Relaxed structures from a DFT study of interstitial O at the coincidence interface of tetragonal MoSi2(110) with β-Si3N4(0001)

They can include metastable forms and reference structures, such as a clean host or a free molecule. Learned potentials proposed many of the starting structures, and made any amorphous part.

A periodic cell (Mo18N32OSi60), relaxed in r2SCAN with the first 23 atoms held:
111
Lattice="6.7653 3.9183 0 -6.7868 3.9183 0 -1.0811 -1.0037 25.6823" pbc="T T T"
Si 0.941 5.972 0.062
Si -1.413 4.756 0.24
Mo -3.772 3.502 0.374
Si 0.759 0.897 0.512
Mo 5.305 3.437 0.501
Si 3.086 4.744 0.546
Mo 0.748 3.453 0.586
N -0.237 2.461 22.421
N 4.633 2.502 22.407
N -4.623 2.764 22.398
Si 1.504 2.248 22.485
Si 3.913 4.116 22.478
Si 1.093 5.274 22.542
N 2.167 3.876 22.606
N -2.298 1.153 23.783
N 2.047 1.276 23.806
Si -4.085 3.576 23.821
Si -1.153 2.476 23.9
N -2.33 3.887 23.904
Si -1.728 5.633 23.895
N 0.05 5.395 23.954
Si -2.576 1.001 25.525
Si 1.743 1.267 25.553
Si -0.381 0.173 2.644
Si -4.884 2.802 2.636
Si 4.149 2.775 2.647
Si -2.641 4.097 2.559
Mo -2.631 1.499 2.724
Mo 1.893 1.474 2.719
Si -0.385 2.785 2.689
Si 1.893 4.095 2.692
Mo -0.376 5.401 2.697
Si 0.776 0.828 4.895
Si -1.5 2.135 4.935
Si 3.022 2.13 4.92
Mo -3.753 3.442 4.931
Mo 0.757 3.437 4.945
Mo 5.275 3.439 4.931
Si -1.494 4.751 4.887
Si 3.024 4.753 4.902
Si 0.742 6.045 4.906
Si -0.37 0.157 7.186
Mo -2.62 1.472 7.163
Mo 1.901 1.478 7.156
Si -4.881 2.781 7.159
Si -0.358 2.788 7.178
Si 4.162 2.79 7.163
Si -2.631 4.084 7.191
Si 1.878 4.086 7.196
Mo -0.372 5.4 7.158
Si 0.764 0.82 9.397
Si -1.504 2.103 9.427
Si 3.024 2.142 9.396
Mo -3.748 3.44 9.385
Mo 5.282 3.412 9.407
Mo 0.746 3.451 9.376
Si 2.993 4.754 9.442
Si -1.445 4.73 9.473
Si 0.767 6.047 9.494
Mo 1.85 1.528 11.514
Si -2.747 4.263 11.517
Si -0.422 0.365 11.558
Mo -2.669 1.355 11.59
Si 1.935 3.991 11.741
Mo -0.275 5.473 11.727
Si 4.186 2.705 11.891
Si -5.178 3.196 12.344
Si -0.377 2.991 12.411
O -2.128 3.079 12.563
N 4.754 2.554 13.731
Si 1.602 2.197 13.89
N -4.684 2.751 13.947
N 2.257 3.903 13.905
Si 4.056 4.202 13.862
Si 1.084 5.225 13.93
N -0.113 2.507 14.047
N -2.326 3.899 15.2
Si -1.641 5.521 15.191
N -2.262 1.073 15.335
Si -1.24 2.512 15.324
Si -4.065 3.674 15.289
N 0.097 5.302 15.345
N 2.044 1.369 15.352
Si 1.489 2.262 16.748
N 4.682 2.468 16.669
N -4.593 2.829 16.729
N 2.193 3.89 16.707
Si 3.957 4.084 16.725
N -0.271 2.452 16.771
Si 1.132 5.312 16.753
N -2.336 3.884 18.142
Si -1.627 5.509 18.123
N -2.311 1.007 18.167
N 1.961 1.39 18.18
Si -1.285 2.454 18.177
Si -4.096 3.692 18.158
N 0.137 5.334 18.181
Si 1.467 2.258 19.612
N -0.296 2.435 19.605
N 4.677 2.455 19.568
N -4.615 2.836 19.584
N 2.175 3.881 19.628
Si 3.939 4.07 19.598
Si 1.123 5.309 19.628
N -2.328 1.017 21.02
N 1.967 1.385 21.031
Si -1.289 2.451 21.035
Si -4.105 3.683 21.012
Si -1.636 5.508 21.015
N -2.345 3.881 21.067
N 0.123 5.314 21.065

A periodic cell (Mo18N32OSi60), relaxed in r2SCAN with the first 23 atoms held:
111
Lattice="6.7653 3.9183 0 -6.7868 3.9183 0 -1.0811 -1.0037 25.6823" pbc="T T T"
Si 0.941 5.972 0.062
Si -1.413 4.756 0.24
Mo -3.772 3.502 0.374
Si 0.759 0.897 0.512
Mo 5.305 3.437 0.501
Si 3.086 4.744 0.546
Mo 0.748 3.453 0.586
N -0.237 2.461 22.421
N 4.633 2.502 22.407
N -4.623 2.764 22.398
Si 1.504 2.248 22.485
Si 3.913 4.116 22.478
Si 1.093 5.274 22.542
N 2.167 3.876 22.606
N -2.298 1.153 23.783
N 2.047 1.276 23.806
Si -4.085 3.576 23.821
Si -1.153 2.476 23.9
N -2.33 3.887 23.904
Si -1.728 5.633 23.895
N 0.05 5.395 23.954
Si -2.576 1.001 25.525
Si 1.743 1.267 25.553
Si -0.363 0.159 2.64
Si -4.866 2.79 2.631
Si 4.168 2.761 2.642
Si -2.623 4.085 2.554
Mo -2.611 1.488 2.718
Mo 1.912 1.463 2.712
Si -0.366 2.771 2.688
Si 1.912 4.081 2.688
Mo -0.356 5.389 2.69
Si 0.809 0.804 4.888
Si -1.466 2.111 4.928
Si 3.057 2.107 4.908
Mo -3.719 3.418 4.92
Mo 0.791 3.416 4.935
Mo 5.308 3.414 4.922
Si -1.461 4.726 4.88
Si 3.056 4.73 4.897
Si 0.777 6.023 4.896
Mo 1.945 1.443 7.136
Mo -0.323 5.37 7.146
Si -0.325 0.126 7.174
Mo -2.569 1.434 7.153
Si -4.834 2.742 7.155
Si -0.304 2.756 7.171
Si 4.204 2.755 7.158
Si -2.586 4.054 7.17
Si 1.927 4.052 7.19
Mo -3.679 3.404 9.345
Si 0.868 0.765 9.351
Si -1.447 2.11 9.396
Si 3.088 2.093 9.418
Mo 0.825 3.388 9.367
Mo 5.334 3.373 9.401
Si -1.395 4.694 9.43
Si 3.046 4.704 9.438
Si 0.809 5.971 9.486
Si -0.398 0.515 11.397
Mo -2.624 1.412 11.542
Mo 1.958 1.382 11.534
Si -2.517 4.004 11.552
Mo -0.309 5.364 11.714
Si 4.192 2.612 11.916
Si 1.978 3.952 11.853
O -6.053 3.452 12.201
Si -0.427 2.804 12.26
Si -4.375 2.897 12.468
N 4.74 2.594 13.722
Si 4.011 4.263 13.819
Si 1.548 2.156 13.889
N 2.206 3.844 13.866
N -0.178 2.495 13.981
Si 1.013 5.159 13.998
N -4.715 2.639 14.114
N -2.387 3.894 15.141
Si -1.699 5.526 15.181
N -2.305 1.068 15.33
Si -1.289 2.507 15.285
Si -4.125 3.653 15.345
N 1.979 1.351 15.367
N 0.026 5.256 15.395
Si 1.441 2.265 16.748
N -0.318 2.457 16.745
N 4.635 2.462 16.668
N 2.152 3.892 16.699
Si 3.92 4.084 16.716
N -4.642 2.828 16.787
Si 1.089 5.309 16.782
N -2.372 3.887 18.136
Si -1.661 5.51 18.124
N -2.339 1.004 18.162
N 1.927 1.401 18.184
Si -1.318 2.454 18.163
Si -4.133 3.702 18.184
N 0.101 5.332 18.206
Si 1.443 2.267 19.613
N -0.321 2.439 19.594
N 4.654 2.456 19.572
N -4.639 2.841 19.604
N 2.155 3.888 19.632
Si 3.921 4.073 19.598
Si 1.102 5.314 19.639
N -2.336 1.018 21.019
N 1.956 1.391 21.03
Si -1.298 2.453 21.034
Si -4.115 3.689 21.018
Si -1.646 5.509 21.016
N -2.355 3.883 21.069
N 0.111 5.314 21.076

A periodic cell (Mo18N32OSi60), relaxed in r2SCAN with the first 23 atoms held:
111
Lattice="6.7653 3.9183 0 -6.7868 3.9183 0 -1.0811 -1.0037 25.6823" pbc="T T T"
Si 0.941 5.972 0.062
Si -1.413 4.756 0.24
Mo -3.772 3.502 0.374
Si 0.759 0.897 0.512
Mo 5.305 3.437 0.501
Si 3.086 4.744 0.546
Mo 0.748 3.453 0.586
N -0.237 2.461 22.421
N 4.633 2.502 22.407
N -4.623 2.764 22.398
Si 1.504 2.248 22.485
Si 3.913 4.116 22.478
Si 1.093 5.274 22.542
N 2.167 3.876 22.606
N -2.298 1.153 23.783
N 2.047 1.276 23.806
Si -4.085 3.576 23.821
Si -1.153 2.476 23.9
N -2.33 3.887 23.904
Si -1.728 5.633 23.895
N 0.05 5.395 23.954
Si -2.576 1.001 25.525
Si 1.743 1.267 25.553
Si -2.613 4.064 2.548
Si -0.353 0.136 2.634
Si 4.178 2.737 2.633
Si -4.855 2.768 2.626
Mo 1.923 1.442 2.705
Mo -2.601 1.468 2.711
Si -0.357 2.748 2.681
Si 1.924 4.059 2.682
Mo -0.347 5.369 2.682
Si 0.829 0.765 4.873
Si -1.446 2.068 4.919
Si 3.075 2.067 4.9
Mo -3.702 3.381 4.908
Mo 0.811 3.372 4.927
Mo 5.326 3.375 4.915
Si -1.445 4.684 4.86
Si 3.078 4.686 4.883
Si 0.797 5.982 4.883
Mo -2.549 1.386 7.139
Mo 1.976 1.382 7.13
Si -4.794 2.696 7.133
Si 4.225 2.692 7.139
Mo -0.297 5.302 7.121
Si -0.29 0.072 7.159
Si -0.283 2.693 7.157
Si -2.562 3.992 7.17
Si 1.955 3.997 7.167
Mo 0.848 3.303 9.336
Mo 5.396 3.287 9.326
Si 0.891 5.929 9.338
Si 0.871 0.711 9.399
Si -1.387 1.984 9.388
Si 3.082 2.015 9.409
Mo -3.649 3.299 9.398
Si -1.392 4.636 9.415
Si 3.115 4.574 9.427
Si -0.229 0.015 11.518
Mo -2.506 1.165 11.541
Si -2.24 3.735 11.509
Mo -0.101 5.289 11.486
Mo 1.894 1.364 11.597
Si 2.019 3.933 11.905
Si -4.615 2.586 12.037
Si -0.382 2.444 12.242
O -3.058 4.905 12.444
Si -2.039 6.374 12.474
N -4.846 2.9 13.819
N 2.019 4.045 13.884
Si 3.823 4.371 13.932
Si 0.794 5.425 13.866
Si 1.438 2.348 13.956
N -0.287 2.515 13.99
N 4.468 2.762 14.128
Si -4.196 3.744 15.211
N -2.447 3.992 15.188
N 1.922 1.452 15.345
Si -1.379 2.598 15.317
N -2.458 1.226 15.405
N -0.047 5.411 15.376
Si -1.795 5.62 15.36
N -4.702 2.908 16.687
N 2.089 3.956 16.712
Si 1.035 5.386 16.741
Si 1.39 2.327 16.758
N -0.37 2.523 16.751
N 4.569 2.547 16.814
Si 3.848 4.168 16.774
Si -4.169 3.74 18.128
N -2.384 1.07 18.209
N 1.883 1.434 18.169
Si -1.353 2.509 18.183
N -2.405 3.936 18.152
N 0.076 5.377 18.2
Si -1.689 5.558 18.192
Si 1.424 2.286 19.614
N -0.337 2.471 19.601
N 4.639 2.489 19.628
N -4.657 2.866 19.567
N 2.14 3.906 19.638
Si 3.902 4.102 19.625
Si 1.089 5.335 19.624
N -2.346 1.039 21.038
N 1.944 1.396 21.023
Si -1.307 2.467 21.043
Si -4.125 3.694 21.001
Si -1.647 5.514 21.032
N -2.363 3.892 21.075
N 0.11 5.322 21.075

A periodic cell (Mo18N32OSi60), relaxed in r2SCAN with the first 23 atoms held:
111
Lattice="6.7653 3.9183 0 -6.7868 3.9183 0 -1.0811 -1.0037 25.6823" pbc="T T T"
Si 0.941 5.972 0.062
Si -1.413 4.756 0.24
Mo -3.772 3.502 0.374
Si 0.759 0.897 0.512
Mo 5.305 3.437 0.501
Si 3.086 4.744 0.546
Mo 0.748 3.453 0.586
N -0.237 2.461 22.421
N 4.633 2.502 22.407
N -4.623 2.764 22.398
Si 1.504 2.248 22.485
Si 3.913 4.116 22.478
Si 1.093 5.274 22.542
N 2.167 3.876 22.606
N -2.298 1.153 23.783
N 2.047 1.276 23.806
Si -4.085 3.576 23.821
Si -1.153 2.476 23.9
N -2.33 3.887 23.904
Si -1.728 5.633 23.895
N 0.05 5.395 23.954
Si -2.576 1.001 25.525
Si 1.743 1.267 25.553
Si -0.387 0.185 2.646
Si -4.888 2.815 2.639
Si -2.645 4.108 2.561
Mo -2.635 1.511 2.729
Mo 1.889 1.486 2.722
Si -0.39 2.798 2.693
Si 4.146 2.788 2.652
Si 1.888 4.108 2.695
Mo -0.38 5.413 2.702
Si 0.765 0.851 4.896
Si -1.51 2.156 4.944
Si 3.013 2.153 4.923
Mo -3.761 3.463 4.938
Mo 5.268 3.462 4.942
Si -1.501 4.772 4.892
Si 3.016 4.778 4.911
Si 0.735 6.067 4.91
Mo 0.75 3.461 4.951
Si -0.38 0.189 7.207
Mo -2.628 1.504 7.184
Mo 1.889 1.505 7.155
Si -4.893 2.815 7.168
Si -0.369 2.814 7.181
Si 4.156 2.826 7.164
Si -2.648 4.115 7.19
Si 1.872 4.118 7.206
Mo -0.383 5.436 7.172
Si 3.037 2.193 9.347
Si 0.767 0.854 9.412
Mo -3.781 3.483 9.4
Mo 0.741 3.475 9.37
Si -1.474 4.776 9.438
Si -1.54 2.173 9.476
Mo 5.262 3.474 9.456
Si 2.994 4.804 9.496
Si 0.735 6.053 9.512
Si -0.473 0.597 11.544
Mo 1.939 1.59 11.466
Si -2.565 4.084 11.525
Mo -2.748 1.524 11.689
Si 1.87 4.047 11.68
Mo -0.359 5.36 11.717
Si 4.153 2.632 11.973
Si -0.439 2.859 12.286
Si -4.96 3.422 12.458
O -6.66 3.297 12.6
N 4.61 2.541 13.793
Si 1.577 2.177 13.869
N -4.515 2.602 13.894
Si 3.974 4.186 13.909
Si 1.097 5.128 13.931
N -0.149 2.512 13.992
N 2.229 3.833 14.028
N -2.318 3.882 15.149
Si -1.659 5.525 15.184
N 1.988 1.293 15.324
Si -1.243 2.486 15.296
Si -4.044 3.624 15.282
N 0.098 5.33 15.326
N -2.268 1.057 15.354
Si 1.48 2.223 16.731
N -0.277 2.44 16.749
N -4.579 2.791 16.722
N 2.184 3.856 16.73
Si 3.949 4.062 16.738
Si 1.127 5.285 16.75
N -2.118 6.361 16.677
N -2.338 3.866 18.127
Si -1.63 5.492 18.125
N -2.309 0.99 18.171
N 1.952 1.363 18.17
Si -1.285 2.437 18.163
Si -4.097 3.67 18.152
N 0.134 5.321 18.178
Si 1.466 2.244 19.604
N -0.297 2.426 19.595
N 4.675 2.441 19.568
N -4.614 2.821 19.582
N 2.176 3.867 19.63
Si 3.94 4.058 19.602
Si 1.123 5.295 19.627
N -2.326 1.011 21.019
N 1.964 1.379 21.028
Si -1.287 2.445 21.031
Si -4.106 3.677 21.009
Si -1.637 5.502 21.018
N -2.345 3.874 21.062
N 0.123 5.308 21.064

A periodic cell (Mo18N32OSi60), relaxed in r2SCAN with the first 23 atoms held:
111
Lattice="6.7653 3.9183 0 -6.7868 3.9183 0 -1.0811 -1.0037 25.6823" pbc="T T T"
Si 0.941 5.972 0.062
Si -1.413 4.756 0.24
Mo -3.772 3.502 0.374
Si 0.759 0.897 0.512
Mo 5.305 3.437 0.501
Si 3.086 4.744 0.546
Mo 0.748 3.453 0.586
N -0.237 2.461 22.421
N 4.633 2.502 22.407
N -4.623 2.764 22.398
Si 1.504 2.248 22.485
Si 3.913 4.116 22.478
Si 1.093 5.274 22.542
N 2.167 3.876 22.606
N -2.298 1.153 23.783
N 2.047 1.276 23.806
Si -4.085 3.576 23.821
Si -1.153 2.476 23.9
N -2.33 3.887 23.904
Si -1.728 5.633 23.895
N 0.05 5.395 23.954
Si -2.576 1.001 25.525
Si 1.743 1.267 25.553
Si -2.615 4.077 2.544
Si -0.355 0.151 2.631
Si -4.856 2.783 2.619
Si 4.175 2.752 2.631
Mo -2.601 1.48 2.703
Mo 1.922 1.455 2.699
Si -0.358 2.76 2.679
Si 1.922 4.072 2.679
Mo -0.349 5.385 2.669
Si 0.825 0.792 4.87
Si -1.452 2.092 4.91
Si 3.069 2.09 4.891
Mo -3.704 3.404 4.899
Mo 0.805 3.398 4.913
Mo 5.325 3.397 4.903
Si -1.444 4.707 4.857
Si 3.074 4.713 4.872
Si 0.793 6.005 4.869
Si -0.3 0.104 7.149
Mo -2.554 1.414 7.117
Mo 1.963 1.434 7.131
Si -4.809 2.727 7.115
Si 4.227 2.727 7.124
Si -2.566 4.025 7.141
Si 1.962 4.035 7.141
Mo -0.291 5.329 7.121
Si -0.287 2.73 7.155
Mo -3.655 3.362 9.32
Mo 5.376 3.351 9.327
Si 0.859 0.712 9.369
Si -1.413 2.036 9.367
Si 3.152 2.053 9.39
Mo 0.83 3.334 9.374
Si 3.094 4.649 9.406
Si -1.432 4.673 9.369
Si 0.869 5.989 9.388
Si -0.201 -0.002 11.535
Mo -2.547 1.362 11.533
Mo 1.993 1.394 11.513
Mo -0.185 5.303 11.514
O 0.569 3.224 11.574
Si -2.544 3.994 11.554
Si 2.35 3.828 11.95
Si 4.502 2.48 12.2
Si -4.646 2.901 12.226
Si -0.701 2.369 12.452
N 2.068 3.949 13.792
Si 1.539 2.195 13.939
Si 3.902 4.35 13.908
Si 0.851 5.357 13.899
N 4.483 2.69 13.971
N -4.817 2.781 13.985
N -0.203 2.517 14.052
N -2.427 3.946 15.163
Si -1.339 2.571 15.35
Si -4.174 3.684 15.287
Si -1.778 5.59 15.274
N -2.397 1.167 15.393
N 1.951 1.393 15.393
N -0.035 5.341 15.379
N -4.68 2.861 16.744
N 2.107 3.926 16.693
Si 1.41 2.298 16.772
N -0.349 2.496 16.778
N 4.589 2.51 16.753
Si 3.869 4.128 16.763
Si 1.044 5.349 16.753
N -2.398 3.912 18.147
N -2.372 1.039 18.198
N 1.898 1.417 18.188
Si -1.347 2.483 18.196
Si -4.16 3.719 18.162
N 0.08 5.352 18.202
Si -1.682 5.536 18.163
Si 1.428 2.276 19.623
N -0.334 2.455 19.609
N 4.642 2.472 19.605
N -4.654 2.853 19.589
N 2.141 3.896 19.634
Si 3.905 4.085 19.62
Si 1.09 5.324 19.631
N -2.345 1.029 21.032
N 1.948 1.392 21.029
Si -1.307 2.46 21.048
Si -4.123 3.69 21.013
Si -1.649 5.511 21.028
N -2.362 3.887 21.073
N 0.108 5.317 21.076

A periodic cell (Mo18N32OSi60), relaxed in r2SCAN with the first 23 atoms held:
111
Lattice="6.7653 3.9183 0 -6.7868 3.9183 0 -1.0811 -1.0037 25.6823" pbc="T T T"
Si 0.941 5.972 0.062
Si -1.413 4.756 0.24
Mo -3.772 3.502 0.374
Si 0.759 0.897 0.512
Mo 5.305 3.437 0.501
Si 3.086 4.744 0.546
Mo 0.748 3.453 0.586
N -0.237 2.461 22.421
N 4.633 2.502 22.407
N -4.623 2.764 22.398
Si 1.504 2.248 22.485
Si 3.913 4.116 22.478
Si 1.093 5.274 22.542
N 2.167 3.876 22.606
N -2.298 1.153 23.783
N 2.047 1.276 23.806
Si -4.085 3.576 23.821
Si -1.153 2.476 23.9
N -2.33 3.887 23.904
Si -1.728 5.633 23.895
N 0.05 5.395 23.954
Si -2.576 1.001 25.525
Si 1.743 1.267 25.553
Si -2.608 4.098 2.527
Si -0.349 0.172 2.617
Si -4.854 2.802 2.602
Si 4.177 2.77 2.619
Mo -0.341 5.404 2.648
Mo -2.593 1.504 2.681
Mo 1.93 1.478 2.676
Si -0.357 2.782 2.666
Si 1.928 4.096 2.662
Si 0.833 0.826 4.841
Si -1.439 4.749 4.83
Si 3.078 4.75 4.845
Si 0.799 6.047 4.843
Si -1.441 2.133 4.874
Si 3.079 2.127 4.861
Mo -3.697 3.442 4.863
Mo 0.815 3.437 4.881
Mo 5.332 3.436 4.871
Si -0.283 0.167 7.109
Mo -2.543 1.471 7.066
Mo 1.981 1.471 7.072
Si -4.803 2.772 7.081
Si -0.272 2.787 7.098
Si 4.227 2.783 7.083
Si -2.549 4.082 7.103
Si 1.958 4.081 7.116
Mo -0.29 5.395 7.072
Si 0.905 0.806 9.346
Si -1.363 2.138 9.268
Si 3.122 2.121 9.341
Mo -3.641 3.42 9.262
Mo 0.854 3.42 9.284
Mo 5.386 3.429 9.257
Si 3.085 4.707 9.327
Si -1.387 4.758 9.357
Si 0.855 6.03 9.372
Si -0.364 0.191 11.413
Mo -2.535 1.431 11.373
Si -2.539 3.971 11.429
Mo 1.996 1.473 11.513
Mo -0.23 5.388 11.549
Si 1.832 3.943 11.834
Si -0.4 2.737 12.149
Si -5.168 3.134 12.34
Si -2.466 6.141 12.377
O -2.747 1.426 13.204
Si 1.386 2.16 13.875
N -0.345 2.416 13.919
N 1.945 3.925 13.869
Si 0.736 5.284 13.912
N -4.977 2.774 14.009
N 4.375 2.664 14.075
Si 3.627 4.2 14.261
N -2.515 3.895 15.16
Si -1.421 2.487 15.279
Si -4.266 3.673 15.293
Si -1.851 5.526 15.348
N 1.855 1.377 15.353
N -0.117 5.284 15.417
N -2.479 1.097 15.582
N -0.415 2.455 16.736
N 2.057 3.883 16.741
Si 1.336 2.258 16.755
N 4.524 2.448 16.825
N -4.752 2.836 16.752
Si 0.986 5.311 16.774
Si 3.818 4.067 16.91
N 1.852 1.386 18.177
Si -1.377 2.45 18.185
Si -4.205 3.688 18.163
N -2.439 3.868 18.162
N 0.044 5.312 18.234
Si -1.719 5.482 18.212
N -2.391 1.005 18.282
Si 1.407 2.254 19.617
N -0.351 2.445 19.598
N 4.616 2.44 19.639
N -4.681 2.831 19.599
Si 1.073 5.298 19.647
N 2.128 3.871 19.657
Si 3.889 4.055 19.679
N 1.936 1.38 21.027
Si -1.309 2.454 21.047
Si -4.133 3.681 21.01
Si -1.656 5.489 21.049
N -2.345 1.024 21.052
N -2.371 3.872 21.08
N 0.099 5.3 21.091

A slab (Mo18N32OSi60), relaxed in r2SCAN with the first 23 atoms held:
111
Lattice="6.7653 3.9183 0 -6.7868 3.9183 0 0 0 36.77" pbc="T T F"
N -0.237 2.461 15.292
N -4.623 2.764 15.269
Si 3.913 4.116 15.349
N -2.154 6.42 15.278
Si 1.504 2.248 15.356
Si 1.093 5.274 15.412
N 2.167 3.876 15.477
N 2.047 1.276 16.677
Si -4.085 3.576 16.692
N 4.467 5.071 16.654
Si -1.153 2.476 16.771
N -2.33 3.887 16.775
N 0.05 5.395 16.824
Si -1.728 5.633 16.766
Si 1.743 1.267 18.424
Si 4.189 4.919 18.395
Si -0.14 4.968 18.615
Si -2.494 3.752 18.793
Mo 1.912 6.416 18.927
Mo -0.333 2.449 19.139
Si 2.005 3.74 19.099
Si 6.443 3.812 19.066
Mo -2.563 6.351 19.054
N 2.17 3.866 6.498
N -0.301 2.463 6.699
N -4.592 2.795 6.699
N -2.16 6.348 6.703
Si 1.282 2.416 6.935
Si 3.869 3.821 6.936
Si 1.355 5.358 6.942
Si -1.312 2.446 8.045
Si -4.104 3.682 8.044
Si -1.638 5.479 8.048
N 1.977 1.416 8.137
N -2.352 3.869 8.073
N 4.381 4.925 8.137
N 0.143 5.256 8.146
N 2.169 3.866 9.544
Si 1.424 2.24 9.604
N -0.336 2.396 9.563
N -4.634 2.862 9.563
Si 3.951 4.034 9.604
Si 1.13 5.324 9.614
N -2.08 6.352 9.566
N 1.94 1.386 11.024
Si -1.308 2.441 11.001
Si -4.11 3.687 10.997
N -2.352 3.87 11.017
N 4.431 4.91 11.022
N 0.136 5.306 11.04
Si -1.631 5.486 11.004
N -0.31 2.424 12.444
N -4.625 2.833 12.44
N -2.109 6.363 12.444
Si 1.453 2.251 12.467
N 2.172 3.87 12.489
Si 3.936 4.058 12.466
Si 1.123 5.301 12.49
N 1.958 1.383 13.893
Si -1.289 2.448 13.892
Si -4.109 3.679 13.871
N -2.347 3.876 13.938
N 4.435 4.931 13.885
N 0.124 5.307 13.932
Si -1.637 5.502 13.889
Si -3.727 3.095 21.124
Si 5.297 3.089 21.207
Si -3.717 5.695 21.209
Si 0.8 5.722 21.2
Mo 0.808 0.473 21.29
Si -1.465 1.788 21.254
Si 0.806 3.095 21.255
Mo -1.46 4.401 21.274
Mo 3.049 4.416 21.295
Si 1.935 1.135 23.496
Mo -0.324 2.441 23.53
Mo 4.19 2.446 23.523
Si -2.576 3.757 23.454
Si 1.943 3.76 23.472
Si 6.46 3.754 23.467
Si -0.342 5.05 23.477
Si 4.18 5.056 23.509
Mo 1.927 6.366 23.513
Si -3.72 3.094 25.744
Si 0.809 5.716 25.746
Mo 0.815 0.483 25.767
Si -1.442 1.796 25.762
Si 3.075 1.795 25.755
Si 0.802 3.097 25.76
Si 5.32 3.093 25.753
Mo -1.454 4.404 25.759
Mo 3.059 4.408 25.772
Si 1.923 1.136 28.033
Mo -0.328 2.457 28.009
Si 1.955 3.747 28.044
Si -2.558 3.762 28.02
Si 6.463 3.767 28.035
Si -0.349 5.041 28.018
Si 4.182 5.036 28.041
Mo -2.581 6.348 27.996
Mo 1.932 6.355 28.048
Mo 0.787 0.533 30.172
Mo -1.469 4.426 30.22
Mo 3.069 4.39 30.195
Si -1.434 1.815 30.284
Si 3.069 1.826 30.256
Si -3.697 3.124 30.266
Si 0.78 3.093 30.288
Si 5.297 3.113 30.256
Si 0.769 5.713 30.265
O 2.077 6.103 31.43

A slab (Mo18N32OSi60), relaxed in r2SCAN with the first 23 atoms held:
111
Lattice="6.7653 3.9183 0 -6.7868 3.9183 0 0 0 36.77" pbc="T T F"
N -0.237 2.461 15.292
N -4.623 2.764 15.269
Si 3.913 4.116 15.349
N -2.154 6.42 15.278
Si 1.504 2.248 15.356
Si 1.093 5.274 15.412
N 2.167 3.876 15.477
N 2.047 1.276 16.677
Si -4.085 3.576 16.692
N 4.467 5.071 16.654
Si -1.153 2.476 16.771
N -2.33 3.887 16.775
N 0.05 5.395 16.824
Si -1.728 5.633 16.766
Si 1.743 1.267 18.424
Si 4.189 4.919 18.395
Si -0.14 4.968 18.615
Si -2.494 3.752 18.793
Mo 1.912 6.416 18.927
Mo -0.333 2.449 19.139
Si 2.005 3.74 19.099
Si 6.443 3.812 19.066
Mo -2.563 6.351 19.054
N 2.169 3.866 6.499
N -0.301 2.463 6.7
N -4.592 2.795 6.7
N -2.16 6.348 6.704
Si 1.283 2.416 6.936
Si 3.869 3.821 6.936
Si 1.354 5.357 6.942
Si -1.312 2.446 8.046
Si -4.104 3.682 8.045
Si -1.638 5.479 8.049
N 1.977 1.416 8.138
N -2.352 3.869 8.074
N 4.381 4.925 8.138
N 0.143 5.255 8.146
N 2.169 3.867 9.544
Si 1.424 2.24 9.604
N -0.336 2.396 9.563
N -4.634 2.862 9.564
Si 3.951 4.034 9.605
Si 1.13 5.324 9.615
N -2.081 6.352 9.566
N 1.94 1.386 11.025
Si -1.308 2.441 11.002
Si -4.111 3.687 10.998
N -2.352 3.87 11.017
N 4.431 4.91 11.023
N 0.135 5.306 11.041
Si -1.631 5.486 11.004
N -0.31 2.424 12.444
N -4.625 2.833 12.44
N -2.109 6.363 12.444
Si 1.453 2.251 12.467
N 2.172 3.87 12.489
Si 3.936 4.058 12.466
Si 1.123 5.301 12.491
N 1.958 1.383 13.893
Si -1.289 2.448 13.892
Si -4.109 3.679 13.872
N -2.347 3.876 13.938
N 4.435 4.931 13.885
N 0.124 5.307 13.933
Si -1.637 5.502 13.889
Si -3.728 3.094 21.124
Si 5.296 3.089 21.207
Si -3.718 5.695 21.209
Si 0.798 5.722 21.201
Mo 0.807 0.472 21.292
Si -1.467 1.788 21.252
Si 0.805 3.095 21.254
Mo -1.462 4.4 21.276
Mo 3.047 4.416 21.296
Si 1.933 1.134 23.496
Mo -0.326 2.44 23.53
Mo 4.189 2.445 23.525
Si -2.577 3.757 23.455
Si 1.942 3.759 23.471
Si 6.459 3.753 23.467
Si -0.344 5.05 23.477
Si 4.179 5.054 23.507
Mo 1.926 6.364 23.517
Si -3.72 3.096 25.741
Si 0.803 5.714 25.75
Mo 0.814 0.484 25.77
Si -1.442 1.797 25.756
Si 3.076 1.792 25.751
Si 0.799 3.094 25.754
Si 5.318 3.092 25.756
Mo -1.459 4.405 25.767
Mo 3.06 4.403 25.775
Si 1.935 1.136 28.044
Mo -0.323 2.444 28.001
Mo 4.209 2.444 28.025
Si 1.949 3.75 28.028
Si -2.579 3.751 28.044
Si 6.469 3.77 28.036
Si -0.349 5.036 28.033
Si 4.171 5.057 28.025
Mo 1.912 6.362 28.022
Mo 0.803 0.513 30.198
Si 5.192 3.261 30.224
Mo -1.448 4.374 30.198
Mo 3.06 4.403 30.18
Si 0.927 5.545 30.221
Si -1.437 1.845 30.281
Si 3.084 1.814 30.316
Si 0.791 3.042 30.283
Si -3.73 3.073 30.316
O -0.332 6.364 31.118
